Relaxed structures: Fm-3m PbSe(110) on P3221 SiO2(10-11)

4 cells of PbSe(110) on 3 of SiO2(10-11), with [1-1-2] along [2-1-1-3]; the film is strained by −2.9% and −3.6% in the plane and +3.2% along its normal. The learned potential PET-MAD placed the film on the substrate, for up to three pairs of terminations. DFT then relaxed up to 6 Å on each side of the interface, with the rest of the substrate held and the rest of the film rigid, and the same atoms of each slab alone.

The interface (108 O, 44 Pb, 44 Se and 54 Si atoms), relaxed in r2SCAN+rVV10:
250
Lattice="2.437 6.8404 0 -12.185 6.8404 0 0 0 57.6" pbc="T T F"
O -8.968 6.982 7.28
O -4.094 6.982 7.28
O 0.78 6.982 7.28
O -6.568 5.485 7.427
O -1.694 5.485 7.427
O -9.005 12.325 7.427
Si -7.606 6.693 7.89
Si -2.732 6.693 7.89
Si 2.142 6.693 7.89
O -3.172 3.316 8.012
O -10.483 10.157 8.012
O -5.609 10.157 8.012
Si -6.869 4.304 8.47
Si -1.995 4.304 8.47
Si -9.306 11.144 8.47
O -11.675 7.887 8.624
O -6.801 7.887 8.624
O -1.927 7.887 8.624
Si -4.204 2.579 9.018
Si 0.67 2.579 9.018
O -5.615 3.442 9.034
O -0.741 3.442 9.034
Si -6.641 9.419 9.018
O -8.052 10.282 9.034
O -7.765 5.482 9.469
O -2.891 5.482 9.469
O -10.202 12.323 9.469
O -3.419 2.608 10.467
O -10.73 9.449 10.467
O -5.856 9.449 10.467
O -8.772 7.538 10.838
O -3.898 7.538 10.838
O 0.976 7.538 10.838
Si -8.576 5.924 10.859
Si -3.702 5.924 10.859
Si 1.172 5.924 10.859
O -5.158 5.261 11.06
O -0.284 5.261 11.06
O -7.595 12.101 11.06
Si -2.355 1.904 11.477
Si -9.666 8.745 11.477
Si -4.792 8.745 11.477
O -7.618 5.372 12.035
O -2.744 5.372 12.035
O -10.055 12.213 12.035
O -1.33 3.045 12.056
O -8.641 9.886 12.056
O -3.767 9.886 12.056
Si -6.179 4.657 12.182
Si -1.305 4.657 12.182
Si -8.616 11.497 12.182
O -10.51 8.105 12.692
O -5.636 8.105 12.692
O -0.762 8.105 12.692
O -5.636 5.041 13.651
O -0.762 5.041 13.651
O -8.073 11.881 13.651
Si -11.053 8.488 14.161
Si -6.179 8.488 14.161
Si -1.305 8.488 14.161
O -3.767 3.26 14.287
O 1.107 3.26 14.287
O -6.204 10.1 14.287
O -0.345 1.033 14.356
O -7.656 7.874 14.356
O -2.782 7.874 14.356
Si -4.701 4.455 14.832
Si 0.173 4.455 14.832
Si -7.138 11.295 14.832
O -10.093 7.877 15.309
O -5.219 7.877 15.309
O -0.345 7.877 15.309
O -8.641 5.65 15.377
O -3.767 5.65 15.377
O 1.107 5.65 15.377
Si -8.616 7.262 15.504
Si -3.742 7.262 15.504
Si 1.132 7.262 15.504
O -5.636 3.869 16.014
O -0.762 3.869 16.014
O -8.073 10.709 16.014
O -0.762 0.805 16.972
O -8.073 7.645 16.972
O -3.199 7.645 16.972
Si -6.179 4.253 17.482
Si -1.305 4.253 17.482
Si -8.616 11.093 17.482
O -6.204 5.864 17.609
O -1.33 5.864 17.609
O -8.641 12.705 17.609
O -2.782 3.638 17.677
O -10.093 10.478 17.677
O -5.219 10.478 17.677
Si -12.012 7.059 18.154
Si -7.138 7.059 18.154
Si -2.264 7.059 18.154
O -5.219 3.641 18.631
O -0.345 3.641 18.631
O -7.656 10.481 18.631
O -11.078 8.255 18.699
O -6.204 8.255 18.699
O -1.33 8.255 18.699
Si -3.742 3.026 18.826
Si -11.053 9.866 18.826
Si -6.179 9.866 18.826
O -8.073 6.474 19.335
O -3.199 6.474 19.335
O 1.675 6.474 19.335
O -3.199 3.41 20.294
O -10.51 10.25 20.294
O -5.636 10.25 20.294
Si -8.632 6.825 20.811
Si 1.192 6.848 20.841
Si -3.698 6.879 20.807
O -1.309 1.626 20.927
O -3.671 8.497 20.874
O -10.051 6.099 21.028
O -5.188 6.3 20.956
O -8.787 8.421 21.014
O -0.267 6.222 21.126
Si -4.616 9.685 21.411
Si -2.253 2.819 21.458
Si -9.681 9.646 21.557
O -6.12 4.048 21.936
O -7.602 6.273 21.908
O -1.319 3.998 22.03
O -2.744 6.253 21.951
O 2.185 6.301 21.994
Si -6.132 5.663 22.102
O -8.728 10.821 22.098
Si -1.291 5.606 22.217
Si -8.569 12.422 22.232
O -3.206 2.239 22.625
O -5.538 9.062 22.584
O -10.623 9.122 22.8
O -5.564 6.082 23.538
O -10.408 5.926 23.69
O -0.862 5.89 23.747
O -5.809 11.276 23.929
Si -6.001 9.684 23.989
Si -3.791 2.601 24.076
O -2.75 8.636 24.241
O -3.915 4.186 24.299
O -7.55 9.399 24.319
Si -10.957 9.5 24.344
O 1.134 4.259 24.457
Si -9.132 5.591 24.672
O -8.245 6.954 24.731
Si -4.923 5.36 24.838
O -0.184 2.124 24.932
Si 0.141 5.442 24.945
O -2.8 2.018 25.208
O 1.17 6.671 25.175
O -5.152 8.934 25.153
Si -3.75 8.162 25.431
Si -8.304 8.428 25.355
O -9.855 8.933 25.405
O -3.949 6.55 25.467
Si -1.408 1.35 25.634
O -6.028 4.797 25.812
O -7.064 11.969 26.146
O -0.647 5.095 26.314
Se -7.288 8.39 27.401
Pb -4.032 10.279 27.47
Pb -1.953 6.667 27.668
Pb 0.378 3.549 27.835
Se -1.656 1.365 27.906
Pb -9.386 6.345 27.99
Se -4.126 4.788 28.324
Se -9.361 11.723 28.274
Pb -8.042 9.87 29.914
Se -7.972 4.841 30.107
Se -0.746 4.959 30.069
Pb -5.49 6.544 30.119
Se -3.097 8.298 30.175
Pb -3.075 3.108 30.262
Pb 1.804 6.536 30.286
Se -10.496 8.345 30.303
Se -4.369 4.901 32.332
Pb -9.184 6.568 32.311
Pb -4.386 9.965 32.339
Pb 0.559 3.171 32.403
Pb -1.925 6.646 32.377
Se -9.179 11.678 32.437
Se -6.77 8.268 32.54
Se -1.9 1.458 32.644
Pb -3.126 3.162 34.647
Se -8 4.872 34.647
Se -0.689 4.872 34.647
Pb -5.563 6.582 34.647
Pb 1.748 6.582 34.647
Se -10.437 8.293 34.647
Se -3.126 8.293 34.647
Pb -8 10.003 34.647
Se -1.908 1.452 36.889
Pb 0.529 3.162 36.889
Se -4.345 4.872 36.889
Pb -9.219 6.582 36.889
Pb -1.908 6.582 36.889
Se -6.782 8.293 36.889
Pb -4.345 10.003 36.889
Se -9.219 11.713 36.889
Pb -3.126 3.162 39.13
Se -8 4.872 39.13
Se -0.689 4.872 39.13
Pb -5.563 6.582 39.13
Pb 1.748 6.582 39.13
Se -10.437 8.293 39.13
Se -3.126 8.293 39.13
Pb -8 10.003 39.13
Se -1.908 1.452 41.371
Pb 0.529 3.162 41.371
Se -4.345 4.872 41.371
Pb -9.219 6.582 41.371
Pb -1.908 6.582 41.371
Se -6.782 8.293 41.371
Pb -4.345 10.003 41.371
Se -9.219 11.713 41.371
Pb -3.126 3.162 43.613
Se -8 4.872 43.613
Se -0.689 4.872 43.613
Pb -5.563 6.582 43.613
Pb 1.748 6.582 43.613
Se -10.437 8.293 43.613
Se -3.126 8.293 43.613
Pb -8 10.003 43.613
Se -1.905 1.455 45.746
Pb 0.528 3.161 45.748
Se -4.343 4.875 45.746
Pb -9.22 6.581 45.748
Pb -1.909 6.581 45.748
Se -6.779 8.295 45.746
Pb -4.346 10.002 45.748
Se -9.216 11.715 45.746
Pb -3.131 3.161 48.236
Se -8.005 4.868 48.218
Se -0.694 4.868 48.218
Pb -5.568 6.582 48.236
Pb 1.743 6.581 48.236
Se -10.442 8.288 48.218
Se -3.131 8.288 48.218
Pb -8.005 10.002 48.236
Se -1.919 1.446 50.227
Pb 0.537 3.166 50.197
Se -4.356 4.866 50.227
Pb -9.211 6.586 50.197
Pb -1.9 6.586 50.197
Se -6.793 8.286 50.227
Pb -4.337 10.006 50.197
Se -9.23 11.706 50.227

The strained slab of Fm-3m PbSe(110) alone (44 Pb and 44 Se atoms), relaxed in r2SCAN+rVV10:
88
Lattice="2.437 6.8404 0 -12.185 6.8404 0 0 0 35.84" pbc="T T F"
Se -1.908 1.434 6.866
Pb 0.506 3.127 6.929
Se -4.344 4.853 6.864
Pb -9.243 6.546 6.93
Pb -1.932 6.547 6.928
Se -6.782 8.271 6.865
Pb -4.367 9.968 6.927
Se -9.218 11.694 6.864
Pb -3.122 3.149 8.854
Se -7.989 4.861 8.896
Se -0.679 4.861 8.896
Pb -5.556 6.566 8.854
Pb 1.754 6.567 8.854
Se -10.427 8.281 8.896
Se -3.116 8.282 8.896
Pb -7.995 9.988 8.854
Se -1.897 1.441 11.306
Pb 0.544 3.153 11.326
Se -4.334 4.861 11.306
Pb -9.205 6.573 11.326
Pb -1.895 6.573 11.326
Se -6.771 8.281 11.306
Pb -4.331 9.993 11.326
Se -9.208 11.702 11.306
Pb -3.119 3.149 13.438
Se -7.993 4.859 13.438
Se -0.682 4.859 13.438
Pb -5.556 6.569 13.438
Pb 1.755 6.569 13.438
Se -10.43 8.279 13.438
Se -3.119 8.279 13.438
Pb -7.993 9.989 13.438
Se -1.9 1.438 15.679
Pb 0.537 3.149 15.679
Se -4.337 4.859 15.679
Pb -9.211 6.569 15.679
Pb -1.9 6.569 15.679
Se -6.774 8.279 15.679
Pb -4.337 9.989 15.679
Se -9.211 11.699 15.679
Pb -3.119 3.149 17.921
Se -7.993 4.859 17.921
Se -0.682 4.859 17.921
Pb -5.556 6.569 17.921
Pb 1.755 6.569 17.921
Se -10.43 8.279 17.921
Se -3.119 8.279 17.921
Pb -7.993 9.989 17.921
Se -1.9 1.438 20.162
Pb 0.537 3.149 20.162
Se -4.337 4.859 20.162
Pb -9.211 6.569 20.162
Pb -1.9 6.569 20.162
Se -6.774 8.279 20.162
Pb -4.337 9.989 20.162
Se -9.211 11.699 20.162
Pb -3.119 3.149 22.404
Se -7.993 4.859 22.404
Se -0.682 4.859 22.404
Pb -5.556 6.569 22.404
Pb 1.755 6.569 22.404
Se -10.43 8.279 22.404
Se -3.119 8.279 22.404
Pb -7.993 9.989 22.404
Se -1.898 1.441 24.537
Pb 0.535 3.147 24.539
Se -4.335 4.861 24.537
Pb -9.213 6.568 24.539
Pb -1.902 6.568 24.539
Se -6.772 8.282 24.537
Pb -4.339 9.988 24.539
Se -9.209 11.702 24.537
Pb -3.123 3.148 27.026
Se -7.998 4.854 27.009
Se -0.687 4.854 27.009
Pb -5.56 6.568 27.026
Pb 1.751 6.568 27.026
Se -10.435 8.274 27.009
Se -3.124 8.274 27.009
Pb -7.997 9.988 27.026
Se -1.912 1.432 29.018
Pb 0.544 3.152 28.988
Se -4.349 4.852 29.018
Pb -9.204 6.573 28.988
Pb -1.893 6.573 28.988
Se -6.786 8.273 29.018
Pb -4.33 9.993 28.988
Se -9.223 11.693 29.018

The interface (108 O, 44 Pb, 44 Se and 54 Si atoms), relaxed in r2SCAN+rVV10:
250
Lattice="2.437 6.8404 0 -12.185 6.8404 0 0 0 57.6" pbc="T T F"
O -0.618 2.595 6.599
O -7.929 9.435 6.599
O -3.055 9.435 6.599
Si -1.241 3.105 7.893
Si -8.552 9.945 7.893
Si -3.678 9.945 7.893
O -6.097 4.836 8.092
O -1.223 4.836 8.092
O -8.534 11.677 8.092
O -2.802 2.795 8.28
O -10.113 9.635 8.28
O -5.239 9.635 8.28
Si -6.719 5.871 9.055
Si -1.845 5.871 9.055
Si -9.156 12.712 9.055
O -11.034 7.322 9.15
O -6.16 7.322 9.15
O -1.286 7.322 9.15
Si -3.779 2.146 9.342
O -0.416 2.668 9.288
Si -11.091 8.986 9.342
Si -6.216 8.986 9.342
O -7.727 9.509 9.288
O -2.853 9.509 9.288
O -8.015 5.514 9.897
O -3.141 5.514 9.897
O 1.733 5.514 9.897
O -3.243 2.411 10.849
O -10.554 9.251 10.849
O -5.68 9.251 10.849
Si -8.625 5.906 11.371
Si -3.751 5.906 11.371
Si 1.123 5.906 11.371
O -5.261 5.304 11.466
O -0.387 5.304 11.466
O -8.641 7.499 11.474
O -3.767 7.499 11.474
O 1.107 7.499 11.474
O -7.698 12.145 11.466
Si -2.279 1.862 12
Si -9.59 8.702 12
Si -4.716 8.702 12
O -1.33 3.045 12.546
O -7.673 5.252 12.486
O -2.799 5.252 12.486
O -8.641 9.886 12.546
O -3.767 9.886 12.546
O -10.11 12.092 12.486
Si -6.179 4.657 12.672
Si -1.305 4.657 12.672
Si -8.616 11.497 12.672
O -10.51 8.105 13.182
O -5.636 8.105 13.182
O -0.762 8.105 13.182
O -5.636 5.041 14.14
O -0.762 5.041 14.14
O -8.073 11.881 14.14
Si -11.053 8.488 14.65
Si -6.179 8.488 14.65
Si -1.305 8.488 14.65
O -0.345 1.033 14.845
O -3.767 3.26 14.777
O 1.107 3.26 14.777
O -7.656 7.874 14.845
O -2.782 7.874 14.845
O -6.204 10.1 14.777
Si -4.701 4.455 15.322
Si 0.173 4.455 15.322
Si -7.138 11.295 15.322
O -10.093 7.877 15.799
O -5.219 7.877 15.799
O -0.345 7.877 15.799
O -8.641 5.65 15.867
O -3.767 5.65 15.867
O 1.107 5.65 15.867
Si -8.616 7.262 15.994
Si -3.742 7.262 15.994
Si 1.132 7.262 15.994
O -5.636 3.869 16.504
O -0.762 3.869 16.504
O -8.073 10.709 16.504
O -0.762 0.805 17.462
O -8.073 7.645 17.462
O -3.199 7.645 17.462
Si -6.179 4.253 17.972
Si -1.305 4.253 17.972
Si -8.616 11.093 17.972
O -6.204 5.864 18.099
O -1.33 5.864 18.099
O -8.641 12.705 18.099
O -2.782 3.638 18.167
O -10.093 10.478 18.167
O -5.219 10.478 18.167
Si -12.012 7.059 18.644
Si -7.138 7.059 18.644
Si -2.264 7.059 18.644
O -5.219 3.641 19.12
O -0.345 3.641 19.12
O -7.656 10.481 19.12
O -11.078 8.255 19.189
O -6.204 8.255 19.189
O -1.33 8.255 19.189
Si -3.742 3.026 19.315
Si -11.053 9.866 19.315
Si -6.179 9.866 19.315
O -8.073 6.474 19.825
O -3.199 6.474 19.825
O 1.675 6.474 19.825
O -3.199 3.41 20.784
O -10.51 10.25 20.784
O -5.636 10.25 20.784
Si -3.735 6.838 21.319
Si -8.567 6.907 21.295
Si 1.168 6.896 21.311
O -8.508 8.525 21.303
O -1.29 1.672 21.373
O -5.187 6.164 21.509
O -10.057 6.359 21.53
O -3.859 8.443 21.472
O -0.299 6.294 21.586
Si -9.458 9.694 21.876
Si -2.231 2.849 21.959
Si -4.768 9.658 22.025
O -7.624 6.283 22.439
O 2.154 6.305 22.437
O -8.548 10.911 22.385
O -6.242 4 22.541
O -1.312 4.059 22.484
O -2.745 6.277 22.461
Si -8.57 12.506 22.641
Si -6.177 5.607 22.662
Si -1.276 5.659 22.716
O -3.163 2.243 23.123
O -10.326 9.028 23.055
O -5.714 9.165 23.247
O -10.512 5.929 24.145
O -5.68 5.999 24.139
O -0.795 5.984 24.23
O 1.235 4.368 24.404
Si -11.013 9.582 24.394
O -0.322 2.167 24.51
Si -3.688 2.584 24.613
O -3.858 4.183 24.751
O -2.685 8.737 24.813
Si -6.084 9.545 24.789
O -6.078 11.168 24.907
O -7.577 9.083 25.157
Si -4.756 5.393 25.327
Si 0.39 5.498 25.271
Si -9.525 5.516 25.358
O 1.322 6.782 25.613
O -2.652 2.062 25.72
O -3.686 6.528 25.717
O -8.631 6.821 25.686
O -10.138 9.078 25.659
Si -1.106 1.566 25.83
O -5.053 8.841 25.817
Si -3.604 8.12 25.987
Si -8.719 8.404 26.074
O -0.411 2.129 27.142
Se -5.969 4.961 27.16
Se -8.259 11.924 27.248
O -2.953 8.214 27.464
Pb 0.786 3.855 27.685
O -8.654 8.5 27.67
Pb -2.237 6.213 28.523
Pb -8.393 6.336 28.597
Se 0.287 7.266 28.819
Se -5.925 8.158 29.111
Pb -3.512 9.708 29.122
Pb -8.084 9.823 29.568
Pb 1.969 5.986 30.714
Pb -2.783 2.366 30.824
Se -0.406 4.086 30.826
Se -10.063 7.708 30.788
Pb -5.42 6.055 31.025
Se -5.485 11.117 31.038
Se -2.829 7.454 31.098
Pb -9.054 6.036 32.941
Se 0.839 7.57 32.93
Pb -11.265 9.347 32.903
Pb -1.587 5.728 33.049
Pb -4.185 9.39 33.108
Se -4.069 4.12 33.207
Se -6.506 7.551 33.18
Se -8.94 11.049 33.192
Pb -2.849 2.45 35.319
Se -0.412 4.161 35.319
Pb -5.286 5.871 35.319
Pb 2.025 5.871 35.319
Se -10.16 7.581 35.319
Se -2.849 7.581 35.319
Pb -7.723 9.291 35.319
Se -5.286 11.001 35.319
Pb 0.806 2.45 37.56
Se -4.068 4.161 37.56
Pb -8.942 5.871 37.56
Pb -1.631 5.871 37.56
Se -6.505 7.581 37.56
Se 0.806 7.581 37.56
Pb -4.068 9.291 37.56
Se -8.942 11.001 37.56
Pb -2.849 2.45 39.802
Se -0.412 4.161 39.802
Pb -5.286 5.871 39.802
Pb 2.025 5.871 39.802
Se -10.16 7.581 39.802
Se -2.849 7.581 39.802
Pb -7.723 9.291 39.802
Se -5.286 11.001 39.802
Pb 0.806 2.45 42.043
Se -4.068 4.161 42.043
Pb -8.942 5.871 42.043
Pb -1.631 5.871 42.043
Se -6.505 7.581 42.043
Se 0.806 7.581 42.043
Pb -4.068 9.291 42.043
Se -8.942 11.001 42.043
Pb -2.849 2.45 44.285
Se -0.412 4.161 44.285
Pb -5.286 5.871 44.285
Pb 2.025 5.871 44.285
Se -10.16 7.581 44.285
Se -2.849 7.581 44.285
Pb -7.723 9.291 44.285
Se -5.286 11.001 44.285
Pb 0.805 2.449 46.42
Se -4.065 4.163 46.418
Pb -8.943 5.87 46.42
Pb -1.632 5.87 46.42
Se -6.502 7.583 46.418
Se 0.809 7.583 46.418
Pb -4.069 9.29 46.42
Se -8.939 11.004 46.418
Pb -2.854 2.45 48.908
Se -0.417 4.156 48.89
Pb -5.291 5.87 48.908
Pb 2.02 5.87 48.908
Se -10.165 7.576 48.89
Se -2.854 7.576 48.89
Pb -7.728 9.29 48.908
Se -5.291 10.996 48.89
Pb 0.814 2.454 50.869
Se -4.079 4.154 50.899
Pb -8.934 5.875 50.869
Pb -1.623 5.874 50.869
Se -6.516 7.574 50.899
Se 0.795 7.574 50.899
Pb -4.06 9.295 50.869
Se -8.953 10.995 50.899
